Relaxed structures: amorphous Si52La40Ge8 oxide

A learned potential made each cell by melting and quenching, and DFT then relaxed it at 0 K.

A cell of the glass, with its volume free (Ge3La14O63Si18), relaxed in r2SCAN+rVV10:
98
Lattice="11.1556 0 0 0 11.1556 0 0 0 11.1556" pbc="T T T"
La 11.09 6.801 -0.001
Si 6.326 8.509 0.124
O 6.312 0.93 0.441
Ge 7.538 5.405 0.413
O 6.806 7.036 0.402
O 9.551 11.018 0.416
O 0.382 4.012 0.451
Si 3.524 5.724 0.738
O 9.189 5.973 0.72
O 2.673 7.105 0.686
O 1.475 0.769 0.933
O 4.046 0.486 1.026
Si 2.597 10.768 1.072
O 2.674 4.559 1.437
O 5.596 9.242 1.425
O 4.9 5.868 1.555
O 0.122 8.511 1.631
Ge 5.904 10.938 1.81
Si 9.101 0.288 1.9
Si 1.097 4.466 1.865
O 7.422 4.561 1.961
O 9.372 1.784 2.336
O 0.508 5.933 2.256
O 7.648 10.894 2.383
O 2.669 10.095 2.537
Si 10.367 8.948 2.857
O 10.12 10.576 2.894
La 2.257 7.8 3.038
La 0.614 1.33 3.117
O 0.899 3.487 3.07
Si 5.119 5.556 3.142
O 8.947 8.267 3.135
La 9.112 5.87 3.213
La 7.075 2.636 3.334
O 5.422 0.438 3.353
O 5.142 3.998 3.524
O 6.483 6.314 3.75
O 3.811 6.159 3.921
O 0.152 8.671 4.201
O 8.766 3.804 4.399
La 7.761 9.897 4.854
O 1.233 10.968 4.915
La 3.722 11.064 4.903
O 5.919 8.547 5.033
O 2.627 2.135 5.095
O 3.089 8.786 5.061
O 7.881 1.1 5.324
O 10.575 5.327 5.292
Si 6.407 7.037 5.259
O 11.039 2.591 5.413
Si 9.918 3.856 5.534
Si 0.273 9.799 5.452
O 6.005 2.901 5.748
La 4.037 4.356 5.738
O 8.054 7.206 5.7
O 9.981 10.342 5.879
Si 1.43 2.552 6.129
Si 6.656 1.546 6.319
O 5.774 5.965 6.286
O 5.636 0.251 6.371
O 1.772 4.07 6.619
Si 2.673 8.515 6.589
O 1.022 8.825 6.566
O 9.348 3.656 7.038
O 2.762 6.985 7.144
La 0.541 6.033 7.224
O 1.239 1.481 7.307
Si 8.318 7.701 7.306
O 7.519 9.101 7.344
O 9.943 8.033 7.516
La 9.783 1.203 7.576
O 3.361 9.541 7.654
O 7.24 1.741 7.82
La 7.115 4.415 7.946
O 4.616 3.849 8.139
O 8.003 6.507 8.292
O 0.047 10.437 8.52
Si 10.82 8.888 8.641
La 6.201 10.595 8.577
O 0.836 7.849 9.093
O 8.549 11.03 9.121
O 0.333 5.028 9.303
La 1.775 0.631 9.393
O 4.385 0.805 9.57
O 10.99 2.271 9.558
La 3.244 7.996 9.557
Ge 3.872 3.796 9.67
O 2.214 3.152 9.767
Si 0.601 3.599 10.021
O 5.371 8.681 9.98
O 9.856 8.84 10.016
O 7.098 4.485 10.201
O 3.788 5.471 10.289
Si 8.919 10.137 10.383
O 7.533 9.527 10.922
O 2.542 9.877 10.87
Si 4.832 1.363 11.005
O 4.635 2.965 11.035

A cell of the glass, with its volume free (Ge3La14O65Si19), relaxed in r2SCAN+rVV10:
101
Lattice="11.4075 0 0 0 11.4075 0 0 0 11.4075" pbc="T T T"
O 3.464 3.159 0.041
O 8.114 1.674 0.064
Si 2.359 9.156 0.084
La 6.076 2.807 0.297
O 1.729 5.095 0.259
O 10.798 0.191 0.543
O 5.174 0.315 0.548
O 9.871 4.005 0.7
Si 2.201 3.709 0.977
La 11.094 6 1.056
O 1.007 2.65 1.173
O 5.717 8.867 1.15
O 2.207 9.531 1.673
O 7.38 4.1 1.793
O 8.239 8.724 1.926
Si 8.975 3.763 2.039
O 10.703 8.183 2
Ge 5.234 0.074 2.232
O 2.95 4.008 2.41
Si 6.679 8.93 2.407
La 11.329 0.921 2.587
O 9.314 2.308 2.666
O 5.478 1.771 2.773
Si 9.56 8.893 2.92
O 6.605 10.556 2.913
O 9.411 5.079 3.013
O 1.073 5.748 3.15
Si 2.72 9.645 3.167
O 9.775 10.478 3.18
O 3.987 10.68 3.245
Si 2.331 4.873 3.625
O 6.307 7.93 3.617
La 7.073 5.638 3.784
O 1.449 10.34 3.949
O 3.112 8.356 4.078
O 3.538 5.792 4.242
O 9.297 7.992 4.231
La 8.217 0.626 4.311
O 2.045 1.302 4.429
Si 5.573 2.302 4.384
O 6.672 3.456 4.478
La 10.744 6.259 4.673
O 4.135 2.898 4.805
O 10.417 1.339 4.924
O 1.786 3.897 4.86
O 5.949 0.93 5.133
Si 3.212 7.113 5.13
Si 1.897 11.269 5.224
Si 2.664 2.555 5.304
O 7.61 10.211 5.507
La 5.409 10.022 5.723
O 8.261 6.045 5.769
O 1.82 6.808 5.952
O 3.127 10.728 6.043
O 4.377 7.394 6.198
O 11.014 8.182 6.272
O 0.728 11.367 6.336
Si 10.785 0.913 6.409
O 10.315 4.691 6.416
La 8.677 8.586 6.617
O 2.437 2.243 6.84
Si 8.871 5.168 6.992
O 9.704 11.196 6.955
Ge 0.967 7.839 7.234
O 6.482 8.161 7.26
O 5.718 5.446 7.429
O 10.923 2.017 7.539
Si 5.351 7.048 7.533
O 5.743 2.638 7.559
La 0.822 3.861 7.602
O 7.902 4.066 7.658
O 5.126 11.229 7.854
O 2.079 8.755 8.13
Si 6.327 4.082 8.157
O 9.209 6.311 8.152
Si 5.401 1.294 8.424
O 0.468 6.522 8.405
Si 9.942 10.877 8.547
La 2.234 11.268 8.463
O 9.402 9.393 8.821
O 2.935 4.469 8.875
O 4.646 7.408 8.928
Si 10.436 6.078 9.217
O 0.014 11.003 9.152
O 4.023 1.621 9.27
O 9.083 0.621 9.356
O 10.773 4.517 9.459
O 6.501 1.123 9.619
O 1.429 2.238 9.563
Ge 3.001 2.967 9.73
O 6.095 4.052 9.743
La 2.648 6.643 9.845
Si 7.812 0.514 10.4
O 10.178 6.95 10.53
La 5.334 9.571 10.502
O 2.894 10.386 10.571
La 10.657 2.202 10.661
O 7.632 10.395 10.819
O 0.997 8.427 11.023
La 10.193 9.451 11.205
O 3.543 8.053 11.351

A cell of the glass, with its volume free (Ge3La14O63Si18), relaxed in r2SCAN+rVV10:
98
Lattice="11.2168 0 0 0 11.2168 0 0 0 11.2168" pbc="T T T"
O 9.654 8.064 0.1
O 8.273 10.163 0.221
La 10.676 3.159 0.413
O 3.912 2.688 0.531
O 10.19 5.593 0.495
O 1.485 9.493 1.049
O 5.836 4.476 1.242
La 2.959 5.631 1.243
La 10.395 10.635 1.156
O 5.903 10.631 1.504
O 0.91 0.961 1.611
Ge 2.331 11.202 1.688
O 9.193 1.555 1.77
Si 4.872 3.215 1.758
O 7.448 6.434 1.76
O 5.915 2.002 2.119
O 1.049 4.192 2.158
O 4.895 6.769 2.286
O 9.129 4.062 2.44
Si 6.126 5.709 2.388
Si 5.349 0.491 2.535
O 2.006 7.237 2.484
Si 1.493 8.717 2.53
O 3.707 0.752 2.568
La 9.55 6.34 2.752
O 3.976 3.932 2.867
Si 9.214 2.581 3.022
O 11.117 8.645 3.013
La 6.305 8.808 3.045
O 2.309 9.969 3.211
O 8.625 8.542 3.465
O 9.865 10.877 3.546
Si 0.639 3.769 3.641
O 10.762 2.511 3.736
O 6.343 5.237 3.897
Si 9.929 9.329 4.006
O 5.708 11.144 3.985
O 8.2 2.212 4.224
O 11.062 5.021 4.349
O 1.874 3.471 4.665
La 3.622 10.949 5.136
La 4.543 4.661 5.267
O 5.822 8.786 5.333
O 9.416 6.628 5.377
O 10.381 9.407 5.543
La 10.253 0.687 5.612
O 1.417 0.99 5.566
Si 7.942 2.896 5.722
Si 10.16 5.239 5.725
Si 2.177 2.377 5.834
O 3.773 2.176 5.928
O 9.133 4.004 5.852
O 2.863 9.104 6.036
O 6.453 3.392 6.061
O 2.915 6.335 6.174
O 8.317 1.686 6.708
Si 6.157 9.57 6.694
O 7.783 10.035 6.716
Si 2.771 7.783 6.886
O 5.258 10.921 6.896
O 11.057 5.476 7.024
O 1.594 3.07 7.218
La 10.178 7.816 7.32
O 4.142 4.423 7.735
O 1.29 7.817 7.706
La 5.741 1.847 7.842
O 9.899 11.045 7.934
O 6.128 8.736 8.094
Si 8.324 10.551 8.162
La 1.834 5.431 8.324
O 3.675 7.724 8.286
O 0.962 0.715 8.559
Ge 1.651 2.286 8.804
O 7.455 0.396 8.931
O 8.691 9.181 9.02
O 5.789 6.135 9.128
O 3.309 1.94 9.225
Si 4.805 4.794 9.164
Si 10.86 0.06 9.271
O 9.675 6.47 9.302
Ge 5.37 7.851 9.405
O 5.923 3.686 9.566
O 0.961 3.502 9.796
La 2.246 8.959 9.91
O 0.056 9.881 9.911
O 5.364 1.001 10.235
O 3.561 5.168 10.162
O 10.2 0.984 10.406
O 0.919 6.94 10.467
O 7.008 7.876 10.517
La 7.655 5.26 10.612
Si 10.523 6.77 10.645
Si 8.32 8.8 10.587
Si 3.919 1.434 10.68
O 4.3 8.312 10.696
O 8.563 3.278 10.76
O 3 0.174 11.203
La 7.478 1.215 11.163

A cell of the glass, with its volume free (Ge3La14O63Si18), relaxed in r2SCAN+rVV10:
98
Lattice="11.2711 0 0 0 11.2711 0 0 0 11.2711" pbc="T T T"
O 11.25 9.381 0.076
O 10.831 0.921 0.193
Si 1.143 1.344 0.42
O 4.83 2.691 0.411
La 3.014 7.073 0.451
La 8.949 8.656 0.543
O 8.999 3.484 0.57
Ge 9.952 4.968 0.628
O 4.397 11.205 0.582
O 6.863 0.932 0.721
Si 1.413 9.726 0.67
O 2.699 4.573 0.768
O 9.1 6.412 0.861
Si 5.258 1.272 0.993
O 1.672 0.001 1.205
O 0.945 2.513 1.511
O 0.176 4.964 1.601
O 6.28 5.479 1.669
Si 1.507 4.036 1.78
O 4.59 8.43 1.792
O 1.887 8.773 1.872
La 9.252 1.665 1.981
O 7.502 8.03 2.144
O 8.952 10.551 2.356
O 4.988 1.474 2.63
La 4.613 4.253 2.628
Si 7.132 6.541 2.558
O 3.484 6.321 2.773
La 3.501 10.362 2.889
Si 4.505 7.528 3.122
O 2.236 3.893 3.21
O 8.27 5.77 3.479
O 5.895 6.897 3.725
Si 9.535 10.326 3.818
O 10.789 0.127 3.91
O 7.245 1.713 3.883
O 9.703 2.768 3.937
Si 5.74 1.046 4.094
O 5.584 10.725 4.085
O 10.058 8.835 4.174
O 2.177 0.403 4.305
O 3.927 8.396 4.385
Si 0.747 0.171 5.021
Ge 8.394 2.57 4.999
Si 8.405 5.593 5.078
O 8.527 10.651 5.076
O 4.946 1.875 5.224
O 4.108 4.724 5.225
La 2.578 2.81 5.323
O 0.658 7.391 5.282
O 7.68 4.108 5.472
Si 10.984 8.622 5.506
O 9.92 5.584 5.606
La 2.625 6.599 5.635
La 6.263 8.746 5.627
O 0.619 9.983 5.767
O 7.427 6.555 5.887
O 0.615 1.392 6.056
O 1.106 4.567 6.168
Si 8.118 0.031 6.531
O 8.371 1.657 6.508
O 6.549 11.01 6.626
Si 10.927 5.01 6.756
La 5.716 5.129 6.796
O 10.108 8.492 6.875
O 4.859 7.364 7.079
O 10.16 3.801 7.531
O 7.441 8.545 7.542
La 5.225 1.336 7.702
O 3.14 2.554 7.66
O 8.977 10.642 7.725
O 2.538 7.81 7.909
Si 8.899 8.972 7.927
O 11.244 6.141 7.961
La 0.694 2.175 8.236
O 6.079 3.586 8.397
Si 4.001 7.4 8.488
La 0.619 8.754 8.933
O 4.111 11.096 8.958
O 4.066 5.879 9.088
O 0.069 11.048 9.14
La 8.335 3.415 9.197
O 1.42 4.292 9.228
O 9.796 1.777 9.306
O 7.005 1.272 9.387
Si 0.436 5.536 9.436
O 9.485 8.548 9.358
La 3.597 3.649 9.808
O 4.505 8.294 9.786
Si 10.167 0.396 10.034
O 10.332 4.959 10.139
O 1.064 6.763 10.289
Ge 4.422 10.069 10.295
O 1.925 1.811 10.4
Si 7.187 0.169 10.518
O 6.306 10.091 10.452
O 8.778 11.001 10.645
O 2.551 9.48 10.744

A cell of the glass, with its volume free (Ge2La14O63Si19), relaxed in r2SCAN+rVV10:
98
Lattice="11.3006 0 0 0 11.3006 0 0 0 11.3006" pbc="T T T"
O 9.864 5.504 0.102
O 6.42 3.205 0.304
O 0.555 7.393 0.268
Si 1.241 8.881 0.572
O 6.829 6.961 0.741
O 5.064 0.985 0.897
O 1.643 4.862 0.958
La 1.677 2.607 1.076
O 2.603 8.441 1.284
O 6.547 9.759 1.355
O 8.568 0.028 1.47
O 8.915 2.678 1.482
O 10.958 0.962 1.7
O 4.036 6.012 1.746
O 0.293 9.636 1.696
Ge 7.231 3.128 1.862
O 2.14 0.359 2.028
La 8.583 6.403 1.962
Si 9.419 1.245 2.104
La 4.931 8.152 2.124
Si 7.903 10.004 2.167
O 8.951 8.772 2.297
Si 0.681 11.112 2.322
O 3.87 2.498 2.547
Si 4.973 1.302 2.554
O 7.017 4.656 2.581
La 1.695 6.504 2.586
O 6.481 1.912 2.871
O 1.021 2.765 3.403
O 10.604 6.508 3.498
O 4.688 0.136 3.616
La 4.624 4.6 3.598
O 6.84 7.229 3.635
O 9.182 1.262 3.714
O 7.653 10.412 3.767
O 0.43 10.973 3.905
O 3.702 7.544 4.06
La 10.457 9.048 4.237
O 2.188 4.998 4.342
O 1.238 8.249 4.33
La 2.521 0.962 4.544
O 8.571 5.427 4.626
Si 8.401 0.233 4.722
Si 1.193 3.742 4.651
Si 10.154 5.735 4.838
Si 7.188 6.32 4.895
O 4.369 2.83 4.996
Si 2.699 8.389 5.013
O 11.076 4.474 5.213
O 3.169 9.905 5.318
O 5.986 5.395 5.409
O 9.508 10.71 5.628
O 7.397 0.8 5.814
O 1.72 2.941 5.943
O 10.201 6.772 6.134
La 5.31 10.722 6.097
O 7.596 7.216 6.244
O 2.53 7.564 6.449
Ge 4.218 2.796 6.71
O 3.827 1.059 6.82
Si 8.922 6.895 7.204
O 3.787 4.426 7.307
O 5.838 2.88 7.512
La 1.554 5.102 7.45
O 4.758 8.526 7.541
La 5.498 6.028 7.629
La 9.071 0.338 7.807
Si 3.195 8.166 7.843
O 9.185 8.328 7.937
O 6.461 0.171 8.136
O 10.608 2.13 8.141
O 8.613 5.618 8.104
O 2.273 9.431 8.272
Si 6.425 1.771 8.519
O 3.113 6.786 8.728
O 1.665 3.303 8.77
O 7.94 2.189 8.905
O 1.303 0.561 8.98
Si 0.662 2.076 9.08
O 0.043 5.917 9.291
Si 8.67 8.657 9.465
Si 2.167 10.557 9.46
La 9.507 3.826 9.643
O 7.146 8.032 9.587
O 8.546 10.232 9.634
O 5.461 1.649 9.819
O 5.698 5.804 9.907
O 3.612 10.874 10.026
O 9.675 7.877 10.442
La 5.745 10.407 10.379
O 0.022 2.432 10.552
Si 10.74 6.629 10.603
Si 6.16 7.181 10.619
O 1.226 9.821 10.583
La 3.337 5.571 10.896
O 4.888 8.159 10.866
O 3.755 3.212 11.119
Si 5.08 2.34 11.222

A cell of the glass, with its volume free (Ge3La14O63Si18), relaxed in r2SCAN+rVV10:
98
Lattice="11.2881 0 0 0 11.2881 0 0 0 11.2881" pbc="T T T"
O 3.4 8.356 0.027
La 7.173 3.357 0.119
Si 7.166 6.652 0.134
O 5.856 5.78 0.384
La 4.28 10.326 0.437
O 10.655 4.709 0.52
Ge 2.306 7.321 0.805
O 7.304 8.11 0.813
O 0.888 10.307 0.822
O 8.323 5.737 0.881
O 4.984 3.138 1.04
Si 9.923 6.109 0.991
Si 7.237 0.163 1.397
O 8.324 1.331 1.465
Ge 1.731 1.752 1.679
O 3.062 5.994 1.679
O 1.113 7.907 1.914
O 3.024 0.498 2.03
O 5.826 0.556 2.109
O 0.087 1.477 2.055
O 5.374 9.179 2.134
O 2.664 3.112 2.248
Si 0.779 9.497 2.196
O 7.852 10.171 2.204
Si 6.908 8.766 2.268
O 10.214 6.608 2.447
Si 4.288 3.188 2.476
O 10.772 9.701 3.128
O 4.564 4.64 3.231
Si 3.295 5.692 3.273
O 2.145 9.726 3.269
O 7.399 7.886 3.54
Si 2.916 11.138 3.517
La 9.593 0.667 3.566
Si 5.571 0.784 3.721
O 4.801 2.222 3.687
O 2.035 4.955 3.96
O 3.866 6.88 4.19
O 4.391 10.997 4.178
O 1.943 0.86 4.304
La 9.827 7.652 4.383
O 6.926 0.7 4.518
O 8.938 2.675 4.635
La 6.261 6.105 4.791
O 8.674 5.45 4.896
O 11.064 4.066 5.228
O 0.553 6.591 5.246
Si 1.083 5.075 5.285
Si 9.396 4.061 5.356
La 2.31 8.281 5.423
O 9.067 10.992 5.848
Si 1.793 0.647 5.929
O 0.116 8.935 5.985
O 0.174 0.601 6.124
O 6.14 4.34 6.239
O 2.541 10.566 6.296
La 7.546 1.687 6.638
O 2.32 1.961 6.646
O 1.892 4.658 6.616
O 5.259 1.495 6.94
O 4.015 8.312 6.893
O 9.128 3.798 6.957
O 6.44 7.199 7.031
Si 10.186 11.273 6.972
La 4.111 3.488 7.095
O 9.423 7.693 7.26
Si 10.797 8.526 7.402
La 0.298 2.918 7.699
La 4.525 10.763 7.686
O 9.76 1.215 7.907
Si 5.039 7.539 7.892
O 10.442 10.023 8.037
La 7.401 5.107 8.148
O 6.936 11.042 8.428
O 4.493 6.144 8.499
O 0.523 7.825 8.508
La 7.881 8.786 8.705
O 1.251 0.9 8.925
O 5.476 8.762 8.909
O 2.913 3.025 9.222
O 11.138 5.093 9.182
O 5.879 3.916 9.456
O 3.751 0.437 9.727
Si 2.529 1.523 9.726
Si 7.585 0.277 9.83
O 7.809 1.831 9.826
Ge 0.261 6.687 9.806
O 7.507 6.849 9.853
O 8.767 4.333 9.957
O 10.884 2.697 10.061
O 8.836 10.583 10.166
Si 10.306 4.147 10.309
La 4.077 4.907 10.49
La 10.888 0.407 10.572
O 1.738 6.359 10.691
O 10.338 7.16 11.01
O 1.909 1.655 11.239
O 6.608 11.173 11.17
